Relaxed structures from a DFT study of Nb at the Σ13 (431)[-111] symmetric tilt grain boundary in bcc Mo

They can include metastable forms and reference structures, such as a clean host or a free molecule. Learned potentials proposed many of the starting structures, and made any amorphous part.

A periodic cell (Mo159Nb), relaxed in r2SCAN with the first 24 atoms held:
160
Lattice="10.9146 0 0 -4.5478 9.2756 0 0 0 25.2111" pbc="T T T"
Mo 1.447 1.663 0.618
Mo 4.175 1.663 0.618
Mo 6.904 1.663 0.618
Mo 9.633 1.663 0.618
Mo -2.049 4.208 0.898
Mo 0.68 4.208 0.898
Mo 3.409 4.208 0.898
Mo 6.138 4.208 0.898
Mo -2.865 6.838 1.715
Mo -0.137 6.838 1.715
Mo 2.592 6.838 1.715
Mo 5.321 6.838 1.715
Mo -0.591 2.2 23.496
Mo 2.138 2.2 23.496
Mo 4.866 2.2 23.496
Mo 7.595 2.2 23.496
Mo -4.323 8.845 24.313
Mo -1.594 8.845 24.313
Mo 1.135 8.845 24.313
Mo 3.864 8.845 24.313
Mo -0.827 6.301 24.593
Mo 1.902 6.301 24.593
Mo 4.63 6.301 24.593
Mo 7.359 6.301 24.593
Mo -3.892 9.246 2.329
Mo -1.164 9.245 2.329
Mo 1.565 9.246 2.329
Mo 4.294 9.245 2.328
Mo -0.263 2.522 2.942
Mo 2.466 2.522 2.941
Mo 5.194 2.522 2.942
Mo 7.924 2.521 2.942
Mo -1.12 4.981 3.456
Mo 1.609 4.981 3.456
Mo 4.338 4.98 3.455
Mo 7.067 4.981 3.455
Mo -2.052 7.486 4.16
Mo 0.678 7.484 4.158
Mo 3.406 7.485 4.158
Mo 6.135 7.484 4.157
Mo 1.585 0.715 4.776
Mo 4.314 0.715 4.774
Mo 7.043 0.715 4.773
Mo 9.772 0.715 4.775
Mo 0.663 3.218 5.377
Mo 3.391 3.218 5.377
Mo 6.12 3.218 5.376
Mo 8.848 3.219 5.375
Mo -0.217 5.706 5.967
Mo 2.512 5.705 5.968
Mo 5.241 5.708 5.966
Mo 7.969 5.706 5.968
Mo -3.878 8.222 6.639
Mo -1.149 8.22 6.634
Mo 1.578 8.22 6.634
Mo 4.308 8.221 6.634
Mo -0.213 1.435 7.229
Mo 2.518 1.432 7.231
Mo 5.247 1.43 7.23
Mo 7.975 1.432 7.229
Mo -1.132 3.935 7.833
Mo 1.594 3.935 7.831
Mo 4.324 3.931 7.832
Mo 7.053 3.935 7.83
Mo -2.048 6.443 8.441
Mo 0.682 6.444 8.441
Mo 3.411 6.441 8.44
Mo 6.137 6.439 8.443
Mo -2.983 8.941 9.138
Mo 2.482 8.945 9.147
Mo 5.207 8.944 9.148
Mo -0.252 8.949 9.152
Mo 0.723 2.12 9.677
Mo 3.448 2.135 9.669
Mo 6.175 2.129 9.666
Mo 8.901 2.127 9.664
Mo -0.214 4.684 10.267
Mo 2.527 4.685 10.262
Mo 5.259 4.685 10.27
Mo 7.979 4.681 10.272
Mo -1.239 7.083 10.881
Mo 1.493 7.087 10.882
Mo 4.218 7.087 10.887
Mo 6.948 7.093 10.892
Mo 5.28 0.449 11.727
Mo 7.963 0.433 11.71
Mo 10.67 0.436 11.73
Nb 2.53 0.457 11.821
Mo -1.005 2.985 11.989
Mo 1.716 3.042 11.994
Mo 4.462 3.005 11.987
Mo 7.194 2.987 11.99
Mo -3.303 7.557 13.247
Mo -0.561 7.554 13.226
Mo 2.171 7.586 13.224
Mo 4.896 7.591 13.229
Mo 0.199 5.048 13.534
Mo 5.655 5.043 13.53
Mo 8.386 5.03 13.533
Mo 2.94 5.055 13.535
Mo 1.032 2.415 14.312
Mo 3.753 2.415 14.31
Mo 6.482 2.418 14.317
Mo 9.217 2.416 14.32
Mo 2.041 0.002 14.943
Mo 4.765 0.008 14.918
Mo 7.502 0.013 14.93
Mo 10.235 0.011 14.937
Mo -1.578 6.736 15.564
Mo 1.151 6.742 15.56
Mo 3.877 6.743 15.558
Mo 6.603 6.734 15.563
Mo -0.717 4.276 16.071
Mo 2.011 4.279 16.068
Mo 4.737 4.277 16.069
Mo 7.467 4.275 16.07
Mo 0.21 1.776 16.767
Mo 2.938 1.774 16.764
Mo 5.664 1.774 16.761
Mo 8.395 1.775 16.765
Mo -3.423 8.55 17.384
Mo -0.693 8.551 17.383
Mo 2.033 8.553 17.38
Mo 4.762 8.552 17.384
Mo -2.498 6.047 17.989
Mo 0.231 6.048 17.989
Mo 2.958 6.048 17.989
Mo 5.686 6.046 17.988
Mo -1.617 3.56 18.578
Mo 1.112 3.56 18.577
Mo 3.839 3.56 18.576
Mo 6.568 3.559 18.577
Mo 2.046 1.051 19.246
Mo 4.774 1.051 19.245
Mo 7.502 1.051 19.245
Mo 10.231 1.052 19.245
Mo -1.621 7.841 19.838
Mo 1.108 7.841 19.837
Mo 3.835 7.841 19.837
Mo 6.564 7.841 19.839
Mo -0.698 5.338 20.44
Mo 2.031 5.338 20.439
Mo 4.759 5.338 20.439
Mo 7.488 5.337 20.44
Mo 0.219 2.836 21.054
Mo 2.947 2.836 21.053
Mo 5.676 2.836 21.053
Mo 8.405 2.836 21.053
Mo 1.149 0.334 21.758
Mo 3.878 0.334 21.758
Mo 6.606 0.334 21.758
Mo 9.335 0.334 21.758
Mo -2.542 7.152 22.27
Mo 0.187 7.152 22.269
Mo 2.916 7.152 22.269
Mo 5.644 7.152 22.269
Mo -1.619 4.604 22.884
Mo 1.11 4.604 22.884
Mo 3.839 4.604 22.884
Mo 6.567 4.604 22.883

A periodic cell (Mo159Nb), relaxed in r2SCAN with the first 24 atoms held:
160
Lattice="10.9146 0 0 -4.5478 9.2756 0 0 0 25.2111" pbc="T T T"
Mo 1.447 1.663 0.618
Mo 4.175 1.663 0.618
Mo 6.904 1.663 0.618
Mo 9.633 1.663 0.618
Mo -2.049 4.208 0.898
Mo 0.68 4.208 0.898
Mo 3.409 4.208 0.898
Mo 6.138 4.208 0.898
Mo -2.865 6.838 1.715
Mo -0.137 6.838 1.715
Mo 2.592 6.838 1.715
Mo 5.321 6.838 1.715
Mo -0.591 2.2 23.496
Mo 2.138 2.2 23.496
Mo 4.866 2.2 23.496
Mo 7.595 2.2 23.496
Mo -4.323 8.845 24.313
Mo -1.594 8.845 24.313
Mo 1.135 8.845 24.313
Mo 3.864 8.845 24.313
Mo -0.827 6.301 24.593
Mo 1.902 6.301 24.593
Mo 4.63 6.301 24.593
Mo 7.359 6.301 24.593
Mo -3.893 9.242 2.329
Mo -1.164 9.242 2.328
Mo 1.564 9.242 2.328
Mo 4.293 9.242 2.328
Mo -0.265 2.517 2.94
Mo 2.462 2.516 2.94
Mo 5.192 2.516 2.941
Mo 7.92 2.516 2.94
Mo -1.123 4.974 3.454
Mo 1.605 4.975 3.455
Mo 4.334 4.974 3.454
Mo 7.063 4.975 3.453
Mo -2.055 7.476 4.159
Mo 0.674 7.475 4.159
Mo 3.403 7.476 4.158
Mo 6.132 7.475 4.157
Mo 1.579 0.704 4.772
Mo 4.308 0.704 4.772
Mo 7.037 0.705 4.773
Mo 9.765 0.704 4.773
Mo 0.656 3.208 5.374
Mo 3.385 3.208 5.372
Mo 6.116 3.206 5.373
Mo 8.843 3.209 5.373
Mo -0.224 5.694 5.968
Mo 2.505 5.693 5.966
Mo 5.234 5.693 5.966
Mo 7.963 5.693 5.967
Mo -3.887 8.204 6.634
Mo -1.159 8.204 6.634
Mo 1.571 8.203 6.632
Mo 4.302 8.202 6.629
Mo -0.222 1.414 7.226
Mo 2.507 1.415 7.226
Mo 5.232 1.417 7.224
Mo 7.963 1.41 7.23
Mo -1.147 3.914 7.828
Mo 1.584 3.914 7.824
Mo 4.318 3.916 7.822
Mo 7.042 3.916 7.829
Mo -2.058 6.421 8.447
Mo 0.67 6.418 8.444
Mo 3.402 6.422 8.45
Mo 6.132 6.421 8.443
Mo -2.988 8.926 9.146
Mo -0.258 8.923 9.145
Mo 2.48 8.936 9.127
Mo 5.203 8.923 9.145
Mo 0.698 2.103 9.661
Mo 3.428 2.112 9.659
Mo 6.159 2.11 9.66
Mo 8.889 2.109 9.662
Mo -0.226 4.642 10.272
Mo 2.528 4.621 10.259
Mo 5.247 4.651 10.279
Mo 7.963 4.652 10.278
Nb 1.475 7.045 10.932
Mo -1.27 7.059 10.905
Mo 4.229 7.058 10.894
Mo 6.94 7.061 10.893
Mo 2.481 0.416 11.696
Mo 5.208 0.42 11.691
Mo 7.941 0.411 11.69
Mo 10.671 0.419 11.699
Mo -1.011 2.961 11.993
Mo 1.72 2.963 11.994
Mo 4.452 2.96 11.995
Mo 7.178 2.958 11.994
Mo -3.286 7.617 13.232
Mo -0.561 7.625 13.237
Mo 4.913 7.62 13.229
Mo 2.19 7.648 13.267
Mo 0.224 5.088 13.489
Mo 2.947 5.077 13.499
Mo 5.675 5.071 13.498
Mo 8.407 5.074 13.5
Mo 1.032 2.444 14.327
Mo 3.761 2.444 14.33
Mo 6.491 2.445 14.331
Mo 9.222 2.445 14.33
Mo 2.059 0.038 14.943
Mo 10.249 0.036 14.944
Mo 4.787 0.042 14.95
Mo 7.526 0.042 14.951
Mo -1.565 6.76 15.554
Mo 1.162 6.761 15.557
Mo 3.898 6.757 15.556
Mo 6.622 6.759 15.553
Mo -0.709 4.304 16.064
Mo 2.018 4.304 16.063
Mo 4.748 4.303 16.064
Mo 7.476 4.303 16.064
Mo 0.222 1.799 16.772
Mo 2.949 1.8 16.773
Mo 5.679 1.799 16.773
Mo 8.409 1.801 16.775
Mo -3.41 8.57 17.386
Mo -0.683 8.571 17.387
Mo 2.047 8.569 17.389
Mo 4.776 8.569 17.387
Mo -2.489 6.066 17.985
Mo 0.24 6.066 17.987
Mo 2.969 6.066 17.986
Mo 5.698 6.066 17.987
Mo -1.609 3.579 18.577
Mo 1.12 3.579 18.577
Mo 3.848 3.579 18.577
Mo 6.577 3.58 18.578
Mo 2.054 1.065 19.248
Mo 4.782 1.065 19.248
Mo 7.511 1.065 19.249
Mo 10.24 1.065 19.249
Mo -1.614 7.853 19.839
Mo 1.115 7.853 19.839
Mo 3.844 7.853 19.839
Mo 6.573 7.853 19.838
Mo -0.692 5.35 20.439
Mo 2.037 5.349 20.439
Mo 4.765 5.349 20.439
Mo 7.494 5.349 20.439
Mo 0.223 2.846 21.054
Mo 2.952 2.846 21.054
Mo 5.68 2.846 21.054
Mo 8.409 2.846 21.055
Mo 1.153 0.34 21.758
Mo 3.882 0.341 21.758
Mo 6.611 0.341 21.758
Mo 9.34 0.341 21.758
Mo -2.538 7.158 22.27
Mo 0.19 7.157 22.27
Mo 2.919 7.158 22.27
Mo 5.648 7.157 22.27
Mo -1.618 4.607 22.884
Mo 1.111 4.607 22.884
Mo 3.839 4.607 22.884
Mo 6.568 4.607 22.883

A periodic cell (Mo159Nb), relaxed in r2SCAN with the first 24 atoms held:
160
Lattice="10.9146 0 0 -4.5478 9.2756 0 0 0 25.2111" pbc="T T T"
Mo 1.447 1.663 0.618
Mo 4.175 1.663 0.618
Mo 6.904 1.663 0.618
Mo 9.633 1.663 0.618
Mo -2.049 4.208 0.898
Mo 0.68 4.208 0.898
Mo 3.409 4.208 0.898
Mo 6.138 4.208 0.898
Mo -2.865 6.838 1.715
Mo -0.137 6.838 1.715
Mo 2.592 6.838 1.715
Mo 5.321 6.838 1.715
Mo -0.591 2.2 23.496
Mo 2.138 2.2 23.496
Mo 4.866 2.2 23.496
Mo 7.595 2.2 23.496
Mo -4.323 8.845 24.313
Mo -1.594 8.845 24.313
Mo 1.135 8.845 24.313
Mo 3.864 8.845 24.313
Mo -0.827 6.301 24.593
Mo 1.902 6.301 24.593
Mo 4.63 6.301 24.593
Mo 7.359 6.301 24.593
Mo -3.894 9.244 2.327
Mo -1.166 9.244 2.328
Mo 1.563 9.243 2.328
Mo 4.291 9.243 2.327
Mo -0.268 2.518 2.94
Mo 2.461 2.52 2.943
Mo 5.19 2.519 2.941
Mo 7.919 2.519 2.941
Mo -1.124 4.977 3.457
Mo 1.603 4.977 3.456
Mo 4.332 4.977 3.455
Mo 7.061 4.977 3.455
Mo -2.058 7.48 4.158
Mo 0.671 7.48 4.159
Mo 3.4 7.479 4.16
Mo 6.128 7.479 4.159
Mo 1.576 0.71 4.772
Mo 4.306 0.71 4.771
Mo 7.035 0.709 4.772
Mo 9.764 0.711 4.772
Mo 0.655 3.215 5.38
Mo 3.384 3.212 5.372
Mo 6.111 3.213 5.374
Mo 8.841 3.212 5.375
Mo -0.229 5.702 5.966
Mo 2.501 5.699 5.967
Mo 5.231 5.698 5.967
Mo 7.959 5.699 5.967
Mo -3.893 8.211 6.634
Mo -1.164 8.213 6.633
Mo 1.565 8.212 6.633
Mo 4.294 8.208 6.635
Mo -0.227 1.419 7.228
Mo 2.503 1.423 7.224
Mo 5.233 1.424 7.225
Mo 7.962 1.421 7.226
Mo -1.15 3.925 7.83
Mo 1.573 3.921 7.821
Mo 4.309 3.925 7.834
Mo 7.041 3.924 7.828
Mo -2.062 6.431 8.443
Mo 0.666 6.431 8.448
Mo 3.397 6.433 8.444
Mo 6.129 6.427 8.445
Mo -2.991 8.93 9.143
Mo -0.268 8.94 9.136
Mo 2.466 8.938 9.139
Mo 5.196 8.933 9.145
Mo 0.697 2.113 9.663
Mo 3.428 2.109 9.664
Mo 6.158 2.115 9.662
Mo 8.883 2.113 9.661
Mo -0.238 4.667 10.285
Nb 2.505 4.672 10.329
Mo 5.256 4.662 10.286
Mo 7.964 4.663 10.279
Mo -1.253 7.073 10.893
Mo 1.464 7.125 10.889
Mo 4.22 7.09 10.888
Mo 6.944 7.074 10.892
Mo 2.486 0.404 11.692
Mo 5.216 0.41 11.696
Mo 7.945 0.418 11.701
Mo 10.664 0.408 11.693
Mo 1.71 2.917 12.024
Mo -1.014 2.955 11.993
Mo 4.459 2.954 12.002
Mo 7.184 2.958 11.996
Mo -3.273 7.61 13.227
Mo -0.543 7.607 13.226
Mo 2.191 7.602 13.229
Mo 4.914 7.605 13.229
Mo 0.233 5.069 13.482
Mo 2.956 5.057 13.531
Mo 5.683 5.061 13.509
Mo 8.413 5.066 13.5
Mo 1.031 2.429 14.338
Mo 3.77 2.434 14.336
Mo 6.498 2.433 14.33
Mo 9.223 2.434 14.329
Mo 2.068 0.024 14.944
Mo 4.798 0.024 14.941
Mo 7.525 0.024 14.938
Mo 10.252 0.023 14.94
Mo -1.559 6.749 15.549
Mo 1.167 6.754 15.553
Mo 3.899 6.753 15.557
Mo 6.626 6.75 15.552
Mo -0.705 4.295 16.064
Mo 2.021 4.294 16.066
Mo 4.756 4.294 16.071
Mo 7.481 4.294 16.066
Mo 0.224 1.788 16.775
Mo 2.954 1.789 16.773
Mo 5.683 1.788 16.772
Mo 8.411 1.789 16.771
Mo -3.407 8.56 17.384
Mo -0.678 8.562 17.385
Mo 2.05 8.562 17.385
Mo 4.779 8.561 17.384
Mo -2.485 6.059 17.985
Mo 0.243 6.059 17.985
Mo 2.971 6.059 17.986
Mo 5.701 6.059 17.987
Mo -1.606 3.572 18.576
Mo 1.123 3.572 18.578
Mo 3.851 3.572 18.577
Mo 6.581 3.571 18.578
Mo 2.057 1.059 19.248
Mo 4.785 1.059 19.247
Mo 7.514 1.059 19.247
Mo 10.243 1.059 19.248
Mo -1.612 7.848 19.837
Mo 1.117 7.848 19.838
Mo 3.846 7.848 19.838
Mo 6.574 7.848 19.838
Mo -0.69 5.345 20.439
Mo 2.039 5.345 20.439
Mo 4.767 5.345 20.439
Mo 7.497 5.345 20.439
Mo 0.225 2.842 21.053
Mo 2.954 2.842 21.054
Mo 5.682 2.842 21.054
Mo 8.411 2.842 21.054
Mo 1.155 0.338 21.758
Mo 3.884 0.338 21.758
Mo 6.612 0.338 21.758
Mo 9.341 0.338 21.758
Mo -2.537 7.155 22.27
Mo 0.192 7.155 22.269
Mo 2.92 7.155 22.27
Mo 5.649 7.155 22.269
Mo -1.616 4.606 22.884
Mo 1.112 4.606 22.884
Mo 3.841 4.606 22.884
Mo 6.57 4.606 22.884

A periodic cell (Mo159Nb), relaxed in r2SCAN with the first 24 atoms held:
160
Lattice="10.9146 0 0 -4.5478 9.2756 0 0 0 25.2111" pbc="T T T"
Mo 1.447 1.663 0.618
Mo 4.175 1.663 0.618
Mo 6.904 1.663 0.618
Mo 9.633 1.663 0.618
Mo -2.049 4.208 0.898
Mo 0.68 4.208 0.898
Mo 3.409 4.208 0.898
Mo 6.138 4.208 0.898
Mo -2.865 6.838 1.715
Mo -0.137 6.838 1.715
Mo 2.592 6.838 1.715
Mo 5.321 6.838 1.715
Mo -0.591 2.2 23.496
Mo 2.138 2.2 23.496
Mo 4.866 2.2 23.496
Mo 7.595 2.2 23.496
Mo -4.323 8.845 24.313
Mo -1.594 8.845 24.313
Mo 1.135 8.845 24.313
Mo 3.864 8.845 24.313
Mo -0.827 6.301 24.593
Mo 1.902 6.301 24.593
Mo 4.63 6.301 24.593
Mo 7.359 6.301 24.593
Mo -3.895 9.244 2.33
Mo -1.165 9.242 2.329
Mo 1.564 9.243 2.327
Mo 4.292 9.242 2.326
Mo -0.267 2.517 2.942
Mo 2.463 2.517 2.941
Mo 5.192 2.517 2.941
Mo 7.92 2.517 2.942
Mo -1.124 4.976 3.455
Mo 1.605 4.976 3.456
Mo 4.332 4.976 3.455
Mo 7.061 4.976 3.454
Mo -2.056 7.478 4.157
Mo 0.674 7.476 4.158
Mo 3.402 7.479 4.158
Mo 6.129 7.478 4.159
Mo 1.581 0.706 4.771
Mo 4.309 0.706 4.77
Mo 7.037 0.706 4.772
Mo 9.765 0.708 4.776
Mo 0.656 3.211 5.372
Mo 3.386 3.208 5.373
Mo 6.113 3.21 5.374
Mo 8.839 3.212 5.373
Mo -0.229 5.698 5.967
Mo 2.502 5.693 5.971
Mo 5.23 5.695 5.968
Mo 7.959 5.698 5.967
Mo -3.889 8.204 6.632
Mo -1.156 8.206 6.631
Mo 1.569 8.206 6.635
Mo 4.295 8.205 6.636
Mo -0.227 1.415 7.214
Mo 2.512 1.416 7.225
Mo 5.239 1.417 7.225
Mo 7.96 1.417 7.227
Mo -1.149 3.924 7.828
Mo 1.589 3.935 7.82
Mo 4.315 3.921 7.832
Mo 7.039 3.925 7.83
Mo -2.06 6.431 8.448
Mo 0.671 6.427 8.449
Mo 3.401 6.425 8.448
Mo 6.126 6.422 8.447
Mo -2.979 8.9 9.138
Mo -0.254 8.925 9.149
Mo 2.466 8.924 9.149
Mo 5.193 8.92 9.146
Nb 0.7 2.111 9.673
Mo 3.446 2.111 9.665
Mo 6.158 2.111 9.665
Mo 8.868 2.11 9.663
Mo -0.227 4.671 10.287
Mo 2.515 4.664 10.286
Mo 5.242 4.662 10.282
Mo 7.963 4.662 10.282
Mo -1.242 7.064 10.897
Mo 1.488 7.071 10.896
Mo 4.213 7.067 10.895
Mo 6.942 7.066 10.898
Mo 2.494 0.421 11.713
Mo 5.216 0.416 11.706
Mo 7.94 0.417 11.702
Mo 10.664 0.409 11.711
Mo -1.013 2.972 12.004
Mo 1.734 2.978 12.015
Mo 4.455 2.967 11.998
Mo 7.174 2.965 11.997
Mo -3.273 7.608 13.231
Mo -0.548 7.61 13.229
Mo 2.182 7.611 13.229
Mo 4.912 7.616 13.228
Mo 0.216 5.071 13.511
Mo 2.952 5.071 13.511
Mo 5.678 5.069 13.506
Mo 8.404 5.07 13.505
Mo 1.034 2.435 14.334
Mo 3.767 2.435 14.332
Mo 6.493 2.436 14.33
Mo 9.22 2.435 14.329
Mo 2.064 0.029 14.941
Mo 4.792 0.03 14.941
Mo 7.521 0.029 14.941
Mo 10.25 0.029 14.945
Mo -1.564 6.756 15.554
Mo 1.164 6.757 15.554
Mo 3.893 6.756 15.553
Mo 6.621 6.755 15.553
Mo -0.71 4.299 16.066
Mo 2.021 4.298 16.066
Mo 4.749 4.298 16.067
Mo 7.477 4.298 16.066
Mo 0.222 1.794 16.772
Mo 2.951 1.792 16.772
Mo 5.68 1.792 16.772
Mo 8.408 1.793 16.771
Mo -3.41 8.565 17.386
Mo -0.682 8.565 17.385
Mo 2.047 8.565 17.385
Mo 4.776 8.565 17.385
Mo -2.489 6.062 17.986
Mo 0.24 6.062 17.986
Mo 2.969 6.062 17.986
Mo 5.697 6.062 17.986
Mo -1.608 3.575 18.577
Mo 1.12 3.575 18.577
Mo 3.849 3.575 18.577
Mo 6.577 3.575 18.577
Mo 2.054 1.062 19.247
Mo 4.783 1.062 19.247
Mo 7.511 1.062 19.248
Mo 10.24 1.062 19.248
Mo -1.614 7.85 19.838
Mo 1.115 7.85 19.838
Mo 3.844 7.85 19.838
Mo 6.572 7.85 19.838
Mo -0.692 5.347 20.439
Mo 2.037 5.347 20.439
Mo 4.766 5.347 20.439
Mo 7.494 5.347 20.439
Mo 0.224 2.844 21.054
Mo 2.952 2.844 21.054
Mo 5.681 2.844 21.054
Mo 8.409 2.844 21.054
Mo 1.154 0.339 21.758
Mo 3.882 0.339 21.758
Mo 6.611 0.339 21.758
Mo 9.34 0.339 21.758
Mo -2.538 7.156 22.27
Mo 0.191 7.156 22.27
Mo 2.919 7.156 22.27
Mo 5.648 7.156 22.27
Mo -1.617 4.606 22.884
Mo 1.112 4.606 22.884
Mo 3.84 4.606 22.883
Mo 6.568 4.606 22.884

A periodic cell (Mo159Nb), relaxed in r2SCAN with the first 24 atoms held:
160
Lattice="10.9146 0 0 -4.5478 9.2756 0 0 0 25.2111" pbc="T T T"
Mo 1.447 1.663 0.618
Mo 4.175 1.663 0.618
Mo 6.904 1.663 0.618
Mo 9.633 1.663 0.618
Mo -2.049 4.208 0.898
Mo 0.68 4.208 0.898
Mo 3.409 4.208 0.898
Mo 6.138 4.208 0.898
Mo -2.865 6.838 1.715
Mo -0.137 6.838 1.715
Mo 2.592 6.838 1.715
Mo 5.321 6.838 1.715
Mo -0.591 2.2 23.496
Mo 2.138 2.2 23.496
Mo 4.866 2.2 23.496
Mo 7.595 2.2 23.496
Mo -4.323 8.845 24.313
Mo -1.594 8.845 24.313
Mo 1.135 8.845 24.313
Mo 3.864 8.845 24.313
Mo -0.827 6.301 24.593
Mo 1.902 6.301 24.593
Mo 4.63 6.301 24.593
Mo 7.359 6.301 24.593
Mo -3.893 9.243 2.328
Mo -1.164 9.243 2.33
Mo 1.564 9.243 2.33
Mo 4.293 9.243 2.328
Mo -0.266 2.518 2.942
Mo 2.462 2.518 2.942
Mo 5.191 2.518 2.942
Mo 7.92 2.518 2.942
Mo -1.123 4.977 3.456
Mo 1.605 4.977 3.455
Mo 4.334 4.976 3.455
Mo 7.063 4.975 3.455
Mo -2.054 7.478 4.16
Mo 0.674 7.479 4.163
Mo 3.405 7.477 4.157
Mo 6.134 7.477 4.157
Mo 1.58 0.707 4.774
Mo 4.306 0.709 4.773
Mo 7.037 0.707 4.771
Mo 9.767 0.705 4.772
Mo 0.655 3.209 5.376
Mo 3.383 3.212 5.374
Mo 6.112 3.211 5.375
Mo 8.841 3.207 5.378
Mo -0.227 5.693 5.968
Mo 2.504 5.695 5.966
Mo 5.235 5.696 5.967
Mo 7.962 5.695 5.969
Mo -3.884 8.207 6.635
Mo -1.161 8.207 6.637
Mo 1.566 8.203 6.621
Mo 4.305 8.205 6.629
Mo -0.217 1.419 7.231
Mo 2.506 1.421 7.229
Mo 5.233 1.424 7.227
Mo 7.969 1.426 7.222
Mo -1.144 3.922 7.834
Mo 1.583 3.921 7.832
Mo 4.311 3.927 7.831
Mo 7.042 3.925 7.832
Mo -2.057 6.423 8.449
Mo 3.406 6.415 8.447
Mo 6.134 6.426 8.449
Mo 0.671 6.421 8.451
Mo -2.986 8.928 9.152
Mo -0.274 8.926 9.153
Nb 2.475 8.927 9.153
Mo 5.221 8.932 9.154
Mo 0.706 2.115 9.668
Mo 3.428 2.113 9.667
Mo 6.155 2.139 9.671
Mo 8.893 2.121 9.668
Mo -0.219 4.658 10.281
Mo 2.512 4.654 10.282
Mo 5.242 4.654 10.281
Mo 7.972 4.666 10.282
Mo 1.476 7.04 10.917
Mo -1.248 7.068 10.9
Mo 4.212 7.057 10.903
Mo 6.941 7.064 10.897
Mo 2.486 0.419 11.71
Mo 5.217 0.425 11.719
Mo 7.944 0.435 11.74
Mo 10.678 0.422 11.711
Mo -1.007 2.969 11.995
Mo 1.72 2.964 11.996
Mo 4.445 2.966 12
Mo 7.177 2.974 11.999
Mo -3.282 7.608 13.231
Mo -0.556 7.61 13.235
Mo 2.175 7.611 13.238
Mo 4.906 7.607 13.23
Mo 0.216 5.067 13.502
Mo 2.945 5.065 13.507
Mo 5.672 5.065 13.508
Mo 8.402 5.066 13.507
Mo 1.031 2.433 14.327
Mo 3.759 2.432 14.327
Mo 6.488 2.433 14.327
Mo 9.217 2.433 14.325
Mo 2.059 0.027 14.942
Mo 4.788 0.028 14.943
Mo 7.518 0.028 14.943
Mo 10.245 0.027 14.939
Mo -1.567 6.753 15.554
Mo 1.162 6.753 15.554
Mo 3.89 6.752 15.555
Mo 6.619 6.753 15.554
Mo -0.711 4.295 16.063
Mo 2.017 4.295 16.064
Mo 4.746 4.295 16.065
Mo 7.475 4.295 16.064
Mo 0.218 1.791 16.769
Mo 2.947 1.791 16.771
Mo 5.676 1.791 16.771
Mo 8.405 1.791 16.77
Mo -3.413 8.563 17.385
Mo -0.684 8.563 17.386
Mo 2.045 8.563 17.386
Mo 4.774 8.563 17.385
Mo -2.491 6.059 17.986
Mo 0.238 6.059 17.986
Mo 2.967 6.06 17.986
Mo 5.695 6.06 17.986
Mo -1.611 3.573 18.576
Mo 1.118 3.573 18.576
Mo 3.846 3.573 18.576
Mo 6.575 3.573 18.576
Mo 2.052 1.061 19.247
Mo 4.781 1.061 19.247
Mo 7.51 1.061 19.247
Mo 10.238 1.061 19.247
Mo -1.615 7.849 19.838
Mo 1.114 7.849 19.838
Mo 3.842 7.849 19.838
Mo 6.571 7.849 19.837
Mo -0.693 5.346 20.438
Mo 2.036 5.346 20.439
Mo 4.764 5.346 20.439
Mo 7.493 5.346 20.438
Mo 0.223 2.843 21.053
Mo 2.951 2.843 21.053
Mo 5.68 2.843 21.053
Mo 8.409 2.843 21.053
Mo 1.153 0.338 21.758
Mo 3.881 0.338 21.758
Mo 6.61 0.339 21.758
Mo 9.339 0.338 21.758
Mo -2.539 7.156 22.27
Mo 0.19 7.156 22.269
Mo 2.919 7.156 22.269
Mo 5.647 7.155 22.269
Mo -1.618 4.606 22.883
Mo 1.111 4.606 22.883
Mo 3.839 4.606 22.883
Mo 6.568 4.606 22.883
